Relaxed structures: AuSnSb

In AuSnSb, a fraction x of the Au atoms was replaced by Ag. Every composition used one cell of 24 atoms with 8 of these sites, and the atoms and the lattice relaxed.

AuSnSb (Pbca), relaxed in PBEsol (VASP):
{"group": "Pbca", "cell": {"a": 6.666, "b": 6.754, "c": 13.175}, "sites": [["Au", "8c", 0.0038, 0.1819, 0.1292], ["Sb", "8c", 0.1226, 0.5568, 0.1819], ["Sn", "8c", 0.1379, 0.1844, 0.932]]}
